Relaxed structures: R-3m RbYS2(10-14) on F-43m InP(110)

2 cells of RbYS2(10-14) on 3 of InP(110), with [1-210] along [1-10]; the film is strained by +2.8% and −1.2% in the plane and +0.0% along its normal. The learned potential PET-MAD placed the film on the substrate, for up to three pairs of terminations. DFT then relaxed up to 6 Å on each side of the interface, with the rest of the substrate held and the rest of the film rigid, and the same atoms of each slab alone.

The interface (33 In, 33 P, 14 Rb, 28 S and 14 Y atoms), relaxed in r2SCAN+rVV10:
122
Lattice="4.162 0 0 0 17.658 0 0 0 56" pbc="T T F"
P 2.079 4.235 6.985
P 2.079 10.121 6.985
P 2.079 16.007 6.985
In 4.16 5.468 7.646
In 4.16 11.354 7.646
In 4.16 17.24 7.646
In 2.084 2.93 9.205
In 2.084 8.816 9.205
In 2.084 14.702 9.205
P 0.002 1.466 9.305
P 0.002 7.352 9.305
P 0.002 13.238 9.305
P 2.082 4.383 11.339
P 2.082 10.269 11.339
P 2.082 16.155 11.339
In 0.002 5.865 11.399
In 0.002 11.752 11.399
In 0.002 17.637 11.399
P 0 1.472 13.445
In 2.081 2.943 13.445
P 0 7.357 13.445
In 2.081 8.829 13.445
P 0 13.243 13.445
In 2.081 14.715 13.445
In 0 0 15.526
P 2.081 4.415 15.526
In 0 5.886 15.526
P 2.081 10.3 15.526
In 0 11.772 15.526
P 2.081 16.186 15.526
P 0 1.472 17.607
In 2.081 2.943 17.607
P 0 7.357 17.607
In 2.081 8.829 17.607
P 0 13.243 17.607
In 2.081 14.715 17.607
In 0 0 19.688
P 2.081 4.415 19.688
In 0 5.886 19.688
P 2.081 10.3 19.688
In 0 11.772 19.688
P 2.081 16.186 19.688
P 0 1.472 21.769
In 2.081 2.943 21.769
P 0 7.357 21.769
In 2.081 8.829 21.769
P 0 13.243 21.769
In 2.081 14.715 21.769
In 4.162 5.815 23.742
P 2.08 4.402 23.796
P 2.079 10.414 23.794
P 2.079 16.097 23.946
In 4.16 17.606 23.857
In 4.161 11.893 23.968
P 4.157 7.39 25.7
In 2.077 8.8 25.719
P 4.151 1.539 25.86
In 2.069 2.97 25.889
In 2.085 14.744 26.184
P 0.004 13.18 26.262
In 4.125 5.693 27.506
In 0.008 0.135 27.958
P 2.043 4.407 27.972
P 2.09 9.775 28.002
In 0.009 11.164 28.008
P 2.089 16.336 28.198
S 0.017 1.549 30.169
Rb 2.096 13.527 30.367
S 0.016 10.991 30.669
Y 2.103 9.056 30.836
Y 2.096 17.48 30.88
Rb 2.196 4.38 31.02
S 0.024 7.208 30.974
S 0.015 15.762 31.257
S 2.099 0.224 33.575
S 2.102 9.047 33.565
Rb 0.023 2.733 33.826
Y 0.022 7.217 33.801
Rb 0.021 11.693 33.811
Y 0.018 15.979 33.889
S 2.1 5.364 34.064
S 2.099 14.18 34.106
S 0.019 7.258 36.595
S 0.019 16.087 36.595
Rb 2.099 0.997 36.828
Y 2.099 5.414 36.825
Rb 2.099 9.826 36.828
Y 2.099 14.243 36.825
S 0.017 3.567 37.06
S 0.017 12.397 37.06
S 2.1 5.446 39.584
S 2.1 14.275 39.584
Y 0.018 3.602 39.813
Rb 0.018 8.015 39.816
Y 0.018 12.431 39.813
Rb 0.018 16.844 39.816
S 2.098 1.756 40.048
S 2.098 10.585 40.048
S 0.019 3.635 42.572
S 0.019 12.464 42.572
Y 2.099 1.791 42.802
Rb 2.099 6.204 42.805
Y 2.099 10.62 42.802
Rb 2.099 15.033 42.805
S 0.017 8.774 43.037
S 0.017 17.603 43.037
S 2.1 1.839 45.581
S 2.1 10.668 45.581
Y 0.017 0.029 45.803
Rb 0.02 4.367 45.809
Y 0.017 8.858 45.803
Rb 0.02 13.196 45.809
S 2.097 6.974 45.922
S 2.097 15.804 45.922
Y 2.096 6.879 48.548
S 0.019 8.771 48.55
Y 2.096 15.708 48.548
S 0.019 17.6 48.55
Rb 2.103 2.532 49.023
S 0.018 5.191 48.981
Rb 2.103 11.361 49.023
S 0.018 14.02 48.981

The strained slab of R-3m RbYS2(10-14) alone (14 Rb, 28 S and 14 Y atoms), relaxed in r2SCAN+rVV10:
56
Lattice="4.162 0 0 0 17.658 0 0 0 32" pbc="T T F"
S 0.019 2.025 6.836
Rb 2.104 4.684 6.792
S 0.019 10.854 6.836
Rb 2.104 13.514 6.792
Y 2.099 0.338 7.268
S 0.02 7.275 7.266
Y 2.099 9.167 7.268
S 0.02 16.104 7.266
S 2.099 0.241 9.894
S 2.099 9.07 9.894
Rb 0.021 2.848 10.008
Y 0.02 7.187 10.013
Rb 0.021 11.677 10.008
Y 0.02 16.016 10.013
S 2.101 5.377 10.232
S 2.101 14.206 10.232
S 0.02 7.268 12.78
S 0.02 16.098 12.78
Rb 2.101 1.008 13.013
Y 2.1 5.425 13.01
Rb 2.101 9.837 13.013
Y 2.1 14.254 13.01
S 0.018 3.578 13.245
S 0.018 12.408 13.245
S 2.101 5.457 15.769
S 2.101 14.286 15.769
Y 0.019 3.613 15.998
Rb 0.02 8.026 16.002
Y 0.019 12.442 15.998
Rb 0.02 16.855 16.002
S 2.099 1.767 16.233
S 2.099 10.596 16.233
S 0.02 3.646 18.757
S 0.02 12.475 18.757
Y 2.1 1.802 18.987
Rb 2.101 6.215 18.99
Y 2.1 10.631 18.987
Rb 2.101 15.044 18.99
S 0.018 8.785 19.222
S 0.018 17.614 19.222
S 2.101 1.85 21.767
S 2.101 10.679 21.767
Y 0.019 0.04 21.988
Rb 0.021 4.378 21.994
Y 0.019 8.869 21.988
Rb 0.021 13.207 21.994
S 2.099 6.985 22.107
S 2.099 15.815 22.107
Y 2.098 6.889 24.733
S 0.02 8.782 24.735
Y 2.098 15.719 24.733
S 0.02 17.611 24.735
Rb 2.104 2.543 25.208
S 0.019 5.202 25.166
Rb 2.104 11.372 25.208
S 0.019 14.031 25.166
